Relaxed structures from a DFT study of Al on Si's site at the 30° Shockley partial in Si (Fd-3m)

They can include metastable forms and reference structures, such as a clean host or a free molecule. Learned potentials proposed many of the starting structures, and made any amorphous part.

The defect in the dipole's cell (AlSi575, charge -1), relaxed in r2SCAN:
576
Lattice="20.5541 -18.8822 0.9265 19.5229 18.8822 -0.7957 0 0 15.3992" pbc="T T T"
Si 11.996 9.018 -0.313
Si 27.567 9.824 -0.265
Si 16.499 5.888 -0.151
Si 25.382 6.672 -0.177
Si 25.361 9.02 -0.185
Si 14.233 9.81 -0.199
Si 14.257 12.179 -0.181
Si 16.55 3.532 -0.086
Si 23.226 3.53 -0.075
Si 23.172 5.882 -0.126
Si 18.725 6.668 -0.124
Si 18.706 9.024 -0.137
Si 20.93 9.807 -0.133
Si 20.939 12.163 -0.103
Si 23.159 12.95 -0.13
Si 16.502 12.952 -0.11
Si 23.196 15.306 -0.064
Si 21.018 2.74 -0.049
Si 16.579 15.311 -0.027
Si 18.815 16.105 -0.006
Si 12.379 -0.412 0.139
Si 18.914 -0.399 0.079
Si 14.551 0.387 0.066
Si 21.119 0.386 0.057
Si 12.422 -2.78 0.264
Si 25.739 -2.749 0.251
Si 28.092 -6.653 0.397
Si 10.288 -6.036 0.435
Si 10.284 -3.728 0.436
Si 30.318 -3.431 0.446
Si 30.328 -5.828 0.494
Si 8.048 -6.727 0.555
Si 5.879 -2.773 0.672
Si 32.6 -2.718 0.825
Si 5.953 -0.392 0.85
Si 3.788 0.41 0.943
Si 39.556 -0.407 1.072
Si 37.365 0.397 1.124
Si 4.065 2.765 1.163
Si 6.333 3.532 1.243
Si 32.824 -0.376 1.28
Si 6.378 5.897 1.318
Si 33.114 3.61 1.436
Si 33.132 5.947 1.481
Si 8.627 6.651 1.517
Si 30.905 2.873 1.649
Si 28.7 6.716 1.608
Si 28.688 9.054 1.631
Si 10.878 9.843 1.578
Si 9.186 -0.625 1.716
Si 10.95 2.693 1.68
Si 13.138 5.874 1.683
Si 26.502 5.902 1.738
Si 15.357 9.03 1.739
Si 24.253 9.801 1.749
Si 13.175 3.512 1.763
Si 26.545 3.551 1.788
Si 19.842 5.881 1.81
Si 15.368 6.668 1.759
Si 22.059 6.664 1.799
Si 22.037 9.017 1.788
Si 17.59 9.809 1.786
Si 24.254 12.149 1.776
Si 17.607 12.168 1.817
Si 19.838 12.953 1.833
Si 28.829 -0.379 1.933
Si 24.478 0.391 1.933
Si 17.679 2.743 1.861
Si 24.348 2.745 1.85
Si 19.896 3.526 1.865
Si 19.896 15.31 1.909
Si 22.119 16.107 1.888
Si 15.596 -0.403 2.039
Si 22.272 -0.4 1.974
Si 11.246 0.366 2.036
Si 17.8 0.39 2.001
Si 17.966 -16.116 2.098
Si 20.191 -15.319 2.08
Si 20.17 -3.535 2.114
Si 15.723 -2.756 2.125
Si 22.384 -2.753 2.119
Si 20.241 -12.961 2.151
Si 15.821 -12.158 2.205
Si 22.47 -12.176 2.167
Si 15.822 -9.809 2.23
Si 22.488 -9.817 2.196
Si 18.038 -9.027 2.192
Si 24.721 -9.036 2.242
Si 18.016 -6.674 2.179
Si 24.711 -6.674 2.219
Si 13.57 -5.908 2.242
Si 20.232 -5.89 2.168
Si 13.525 -3.555 2.191
Si 26.902 -3.521 2.212
Si 11.387 -9.066 2.348
Si 26.943 -5.886 2.296
Si 9.171 -2.885 2.327
Si 29.132 -2.706 2.305
Si 30.891 0.612 2.26
Si 29.202 -9.848 2.4
Si 11.375 -6.729 2.371
Si 31.448 -6.654 2.458
Si 6.943 -5.957 2.5
Si 6.963 -3.618 2.546
Si 33.699 -5.902 2.663
Si 33.741 -3.535 2.739
Si 7.258 0.366 2.697
Si 36.014 -2.775 2.821
Si 2.719 -0.405 2.862
Si 0.529 0.399 2.916
Si 36.29 -0.419 3.041
Si 34.123 0.38 3.132
Si 7.478 2.707 3.151
Si 34.198 2.762 3.31
Si 32.026 6.716 3.425
Si 9.748 3.434 3.536
Si 29.791 3.715 3.541
Si 9.753 5.826 3.477
Si 29.786 6.024 3.543
Si 11.991 9.032 3.533
Si 11.989 6.65 3.578
Si 27.582 9.81 3.585
Si 14.319 2.73 3.727
Si 27.651 2.77 3.71
Si 16.495 5.883 3.7
Si 23.18 5.884 3.721
Si 18.721 6.665 3.727
Si 25.39 6.681 3.669
Si 18.707 9.022 3.712
Si 25.366 9.028 3.664
Si 14.23 9.817 3.652
Si 20.931 9.807 3.716
Si 14.249 12.187 3.678
Si 20.947 12.164 3.745
Si 16.494 12.955 3.744
Si 23.169 12.951 3.718
Si 27.697 0.401 3.83
Si 21.024 2.742 3.799
Si 16.544 3.525 3.766
Si 23.232 3.53 3.772
Si 16.546 15.316 3.823
Si 23.222 15.309 3.781
Si 18.789 16.106 3.844
Si 18.953 -0.396 3.917
Si 25.523 -0.398 3.907
Si 14.439 0.382 3.947
Si 21.157 0.389 3.895
Si 21.277 -16.114 3.998
Si 16.882 -15.316 4.047
Si 23.519 -15.32 4.022
Si 19.047 -2.75 4.025
Si 12.226 -0.431 4.046
Si 16.917 -12.959 4.112
Si 23.577 -12.96 4.095
Si 19.137 -12.172 4.085
Si 19.146 -9.815 4.114
Si 21.37 -9.032 4.117
Si 21.351 -6.675 4.102
Si 16.901 -5.894 4.104
Si 23.577 -5.896 4.129
Si 16.842 -3.541 4.051
Si 23.522 -3.539 4.062
Si 12.415 -2.776 4.122
Si 25.744 -2.746 4.1
Si 25.819 -12.184 4.161
Si 12.508 -9.835 4.245
Si 25.846 -9.816 4.182
Si 14.712 -9.03 4.164
Si 14.692 -6.682 4.155
Si 28.093 -6.655 4.25
Si 28.086 -9.035 4.298
Si 10.245 -5.916 4.293
Si 30.334 -5.838 4.349
Si 10.225 -3.555 4.3
Si 30.34 -3.448 4.285
Si 8.046 -6.726 4.407
Si 5.923 -2.792 4.514
Si 6.134 -0.429 4.637
Si 32.628 -2.737 4.666
Si 3.927 0.393 4.746
Si 30.933 0.61 4.715
Si 32.984 -0.405 5.031
Si 39.492 -0.407 4.96
Si 37.298 0.394 5.026
Si 4.085 2.757 5.003
Si 6.347 3.522 5.077
Si 6.386 5.89 5.16
Si 33.132 3.61 5.256
Si 33.139 5.947 5.325
Si 30.93 2.862 5.372
Si 8.632 6.649 5.363
Si 10.876 9.845 5.431
Si 10.922 2.679 5.544
Si 13.129 5.862 5.53
Si 28.696 6.721 5.507
Si 28.687 9.057 5.505
Si 13.16 3.496 5.613
Si 26.537 3.556 5.63
Si 26.496 5.905 5.59
Si 15.361 6.661 5.608
Si 22.061 6.664 5.646
Si 15.355 9.025 5.586
Si 22.037 9.016 5.637
Si 17.589 9.805 5.633
Si 24.252 9.799 5.601
Si 24.25 12.146 5.631
Si 28.981 -0.358 5.685
Si 17.684 2.744 5.708
Si 24.342 2.746 5.705
Si 19.9 3.527 5.714
Si 19.844 5.882 5.658
Si 17.611 12.164 5.662
Si 19.841 12.951 5.677
Si 19.902 15.309 5.743
Si 22.129 16.107 5.723
Si 15.632 -0.403 5.846
Si 17.827 0.392 5.823
Si 24.44 0.392 5.827
Si 20.181 -15.318 5.937
Si 22.244 -0.401 5.85
Si 17.953 -16.118 5.957
Si 20.236 -12.961 6.004
Si 22.466 -12.172 6.02
Si 22.488 -9.812 6.047
Si 18.038 -9.026 6.043
Si 18.013 -6.674 6.032
Si 20.23 -5.891 6.021
Si 13.532 -3.558 6.041
Si 20.167 -3.537 5.96
Si 15.728 -2.756 5.97
Si 22.38 -2.754 5.963
Si 11.089 0.347 5.987
Si 15.825 -12.156 6.05
Si 15.822 -9.808 6.08
Si 24.722 -9.031 6.095
Si 24.717 -6.667 6.07
Si 13.575 -5.91 6.085
Si 26.952 -5.875 6.147
Si 26.916 -3.506 6.06
Si 29.159 -2.691 6.127
Si 11.387 -9.068 6.174
Si 11.378 -6.732 6.172
Si 29.202 -9.849 6.251
Si 31.441 -6.651 6.325
Si 9.145 -2.874 6.307
Si 6.937 -5.96 6.355
Si 6.946 -3.623 6.426
Si 33.689 -5.896 6.526
Si 33.725 -3.526 6.618
Si 35.992 -2.767 6.684
Si 2.78 -0.405 6.657
Si 0.587 0.398 6.723
Si 7.092 0.394 6.652
Si 36.15 -0.402 6.938
Si 9.142 -0.622 6.962
Si 33.94 0.416 7.05
Si 7.448 2.724 7.021
Si 34.156 2.779 7.168
Si 9.746 5.829 7.33
Si 32.029 6.716 7.272
Si 9.733 3.441 7.391
Si 29.85 3.542 7.38
Si 29.831 5.903 7.386
Si 11.988 6.64 7.423
Si 11.997 9.015 7.374
Si 27.567 9.824 7.435
Si 27.653 2.779 7.545
Si 16.499 5.888 7.549
Si 25.382 6.671 7.523
Si 25.361 9.02 7.516
Si 14.232 9.812 7.498
Si 14.254 12.181 7.528
Si 27.839 0.441 7.616
Si 14.331 2.734 7.573
Si 16.55 3.532 7.614
Si 23.227 3.53 7.625
Si 23.172 5.882 7.574
Si 18.725 6.668 7.577
Si 18.706 9.025 7.563
Si 20.93 9.806 7.567
Si 20.939 12.163 7.597
Si 23.159 12.949 7.57
Si 16.5 12.953 7.586
Si 23.196 15.306 7.636
Si 25.632 -0.394 7.722
Si 21.019 2.74 7.651
Si 16.573 15.313 7.656
Si 18.811 16.105 7.681
Si 21.29 -16.115 7.84
Si 12.379 -0.412 7.84
Si 18.914 -0.399 7.779
Si 14.551 0.387 7.766
Si 21.119 0.386 7.758
Si 16.859 -15.32 7.901
Si 23.53 -15.322 7.862
Si 23.582 -12.963 7.939
Si 19.13 -12.175 7.937
Si 16.84 -3.539 7.904
Si 23.517 -3.534 7.901
Si 19.047 -2.752 7.877
Si 25.736 -2.747 7.939
Si 16.908 -12.962 7.964
Si 25.824 -12.191 8.005
Si 19.146 -9.817 7.964
Si 25.847 -9.821 8.03
Si 14.707 -9.034 8.015
Si 21.369 -9.032 7.968
Si 14.682 -6.685 8.008
Si 21.356 -6.675 7.951
Si 16.893 -5.893 7.956
Si 23.581 -5.892 7.979
Si 12.422 -2.78 7.966
Si 12.493 -9.82 8.094
Si 28.086 -9.036 8.149
Si 28.09 -6.654 8.104
Si 10.288 -6.036 8.136
Si 10.284 -3.728 8.137
Si 30.308 -3.428 8.138
Si 30.324 -5.826 8.214
Si 8.048 -6.727 8.256
Si 5.879 -2.774 8.372
Si 32.591 -2.722 8.549
Si 5.953 -0.392 8.549
Si 3.788 0.409 8.642
Si 39.553 -0.408 8.767
Si 37.362 0.396 8.822
Si 4.064 2.764 8.863
Si 6.332 3.53 8.942
Si 32.817 -0.378 8.991
Si 6.377 5.894 9.018
Si 33.112 3.609 9.133
Si 33.132 5.946 9.179
Si 8.626 6.649 9.216
Si 28.701 6.716 9.308
Si 28.688 9.053 9.331
Si 10.885 9.827 9.265
Si 9.186 -0.625 9.417
Si 10.95 2.693 9.379
Si 30.905 2.866 9.353
Si 13.136 5.877 9.379
Si 26.504 5.896 9.436
Si 15.355 9.031 9.438
Si 24.35 2.744 9.549
Si 13.174 3.515 9.46
Si 26.549 3.544 9.486
Si 19.842 5.88 9.51
Si 15.367 6.669 9.458
Si 22.059 6.664 9.5
Si 22.037 9.017 9.488
Si 17.588 9.811 9.485
Si 24.253 9.8 9.45
Si 24.254 12.148 9.476
Si 17.605 12.171 9.515
Si 19.836 12.953 9.531
Si 28.81 -0.361 9.61
Si 24.48 0.39 9.635
Si 17.68 2.743 9.561
Si 19.897 3.526 9.566
Si 19.89 15.311 9.603
Si 22.115 16.107 9.585
Si 15.597 -0.402 9.74
Si 22.275 -0.401 9.673
Si 11.246 0.367 9.736
Si 17.802 0.39 9.702
Si 17.964 -16.117 9.797
Si 20.189 -15.32 9.779
Si 20.178 -3.535 9.81
Si 15.725 -2.755 9.827
Si 22.395 -2.754 9.815
Si 20.24 -12.962 9.85
Si 15.821 -12.158 9.905
Si 22.469 -12.178 9.867
Si 15.822 -9.81 9.929
Si 22.488 -9.817 9.895
Si 18.038 -9.026 9.892
Si 24.72 -9.037 9.943
Si 18.017 -6.674 9.878
Si 24.716 -6.673 9.92
Si 13.57 -5.907 9.942
Si 20.234 -5.89 9.868
Si 13.527 -3.554 9.892
Si 26.889 -3.514 9.89
Si 11.387 -9.067 10.048
Si 26.946 -5.881 10.003
Si 9.17 -2.885 10.028
Si 29.085 -2.666 9.959
Si 30.88 0.605 9.966
Si 29.202 -9.852 10.102
Si 11.375 -6.729 10.071
Si 31.448 -6.683 10.168
Si 6.942 -5.957 10.2
Si 6.962 -3.619 10.247
Si 33.693 -5.898 10.369
Si 7.257 0.366 10.398
Si 33.762 -3.529 10.46
Si 36.026 -2.777 10.509
Si 2.717 -0.406 10.56
Si 0.525 0.397 10.614
Si 36.291 -0.42 10.739
Si 34.129 0.393 10.831
Si 7.477 2.706 10.851
Si 34.201 2.769 11.007
Si 32.027 6.715 11.124
Si 9.748 3.434 11.235
Si 29.791 3.713 11.244
Si 9.753 5.826 11.176
Si 29.787 6.021 11.244
Si 11.991 9.028 11.232
Si 11.989 6.649 11.277
Si 27.582 9.809 11.284
Si 14.318 2.734 11.427
Si 27.652 2.766 11.413
Si 16.493 5.884 11.399
Si 23.182 5.881 11.421
Si 18.72 6.666 11.427
Si 25.392 6.675 11.37
Si 18.704 9.023 11.411
Si 25.367 9.024 11.364
Si 14.229 9.816 11.351
Si 20.929 9.808 11.416
Si 14.25 12.186 11.378
Si 20.945 12.165 11.444
Si 16.493 12.956 11.444
Si 23.167 12.951 11.417
Si 27.703 0.399 11.534
Si 21.027 2.741 11.499
Si 16.543 3.526 11.465
Si 23.236 3.527 11.473
Si 16.55 15.317 11.522
Si 23.217 15.309 11.481
Si 18.79 16.105 11.542
Si 18.957 -0.396 11.617
Si 25.529 -0.399 11.608
Si 14.439 0.385 11.647
Si 21.162 0.388 11.596
Si 21.273 -16.118 11.697
Si 16.884 -15.312 11.745
Si 23.515 -15.324 11.721
Si 19.055 -2.75 11.725
Si 12.226 -0.43 11.746
Si 16.919 -12.957 11.811
Si 23.572 -12.967 11.795
Si 19.137 -12.171 11.785
Si 19.147 -9.814 11.813
Si 21.371 -9.031 11.817
Si 21.354 -6.675 11.802
Si 16.903 -5.893 11.804
Si 23.58 -5.895 11.829
Si 16.848 -3.541 11.751
Si 23.53 -3.538 11.763
Si 12.415 -2.776 11.822
Si 25.752 -2.747 11.799
Si 25.812 -12.194 11.86
Si 12.509 -9.836 11.944
Si 25.839 -9.83 11.881
Si 14.713 -9.03 11.864
Si 14.693 -6.681 11.855
Si 28.072 -9.049 11.998
Si 28.101 -6.678 11.95
Si 10.245 -5.916 11.992
Si 10.225 -3.556 12
Al 30.357 -3.438 11.964
Si 8.046 -6.727 12.107
Si 30.334 -5.89 12.051
Si 5.919 -2.792 12.214
Si 6.132 -0.43 12.336
Si 32.687 -2.711 12.394
Si 3.925 0.391 12.445
Si 30.94 0.592 12.425
Si 33.013 -0.39 12.736
Si 39.493 -0.408 12.66
Si 37.299 0.394 12.725
Si 4.083 2.755 12.702
Si 6.346 3.52 12.777
Si 6.385 5.888 12.859
Si 33.13 3.609 12.956
Si 33.139 5.946 13.025
Si 30.931 2.851 13.071
Si 8.631 6.647 13.063
Si 10.882 9.832 13.141
Si 10.922 2.68 13.244
Si 13.127 5.867 13.233
Si 28.697 6.72 13.206
Si 28.688 9.056 13.205
Si 13.159 3.5 13.315
Si 26.542 3.548 13.337
Si 26.498 5.899 13.293
Si 15.36 6.661 13.309
Si 22.061 6.663 13.345
Si 15.354 9.025 13.286
Si 22.036 9.016 13.336
Si 17.588 9.806 13.334
Si 24.252 9.797 13.299
Si 24.249 12.146 13.33
Si 28.98 -0.368 13.398
Si 17.684 2.744 13.407
Si 24.345 2.744 13.407
Si 19.9 3.527 13.412
Si 19.844 5.881 13.357
Si 17.61 12.166 13.362
Si 19.841 12.952 13.378
Si 19.898 15.31 13.447
Si 22.125 16.107 13.425
Si 15.632 -0.402 13.544
Si 17.828 0.392 13.522
Si 24.446 0.39 13.528
Si 20.181 -15.319 13.636
Si 22.249 -0.402 13.552
Si 17.953 -16.118 13.656
Si 20.236 -12.961 13.704
Si 15.825 -12.156 13.75
Si 22.465 -12.173 13.72
Si 22.488 -9.813 13.746
Si 18.039 -9.026 13.743
Si 18.015 -6.673 13.732
Si 20.232 -5.891 13.72
Si 13.533 -3.558 13.739
Si 20.174 -3.536 13.662
Si 15.73 -2.756 13.668
Si 22.39 -2.755 13.667
Si 11.089 0.348 13.686
Si 15.823 -9.808 13.779
Si 24.722 -9.031 13.793
Si 24.723 -6.666 13.769
Si 13.576 -5.91 13.784
Si 26.957 -5.872 13.838
Si 26.912 -3.5 13.775
Si 29.203 -9.853 13.949
Si 11.388 -9.07 13.873
Si 11.379 -6.733 13.872
Si 29.127 -2.684 13.872
Si 31.444 -6.677 14.012
Si 9.144 -2.874 14.005
Si 6.936 -5.96 14.054
Si 6.944 -3.623 14.125
Si 33.687 -5.895 14.222
Si 33.766 -3.523 14.313
Si 36.017 -2.77 14.399
Si 2.779 -0.405 14.358
Si 0.586 0.398 14.424
Si 7.091 0.394 14.351
Si 36.159 -0.402 14.641
Si 9.141 -0.622 14.66
Si 33.956 0.433 14.747
Si 7.448 2.724 14.721
Si 34.163 2.79 14.87
Si 9.746 5.829 15.031
Si 32.029 6.715 14.972
Si 9.732 3.441 15.092
Si 29.849 3.541 15.075
Si 29.831 5.902 15.086
Si 11.987 6.642 15.133
Si 27.85 0.43 15.324
Si 14.331 2.735 15.273
Si 27.654 2.772 15.26
Si 25.638 -0.396 15.427
Si 21.289 -16.115 15.54
Si 16.865 -15.314 15.601
Si 23.529 -15.322 15.562
Si 23.582 -12.963 15.638
Si 19.132 -12.172 15.637
Si 16.839 -3.539 15.602
Si 23.518 -3.533 15.617
Si 19.046 -2.752 15.576
Si 16.911 -12.958 15.663
Si 25.825 -12.19 15.704
Si 19.147 -9.816 15.664
Si 25.848 -9.82 15.728
Si 14.707 -9.035 15.714
Si 21.37 -9.031 15.668
Si 14.682 -6.685 15.707
Si 21.357 -6.674 15.651
Si 16.893 -5.893 15.655
Si 23.582 -5.892 15.676
Si 12.494 -9.821 15.794
Si 28.086 -9.035 15.845
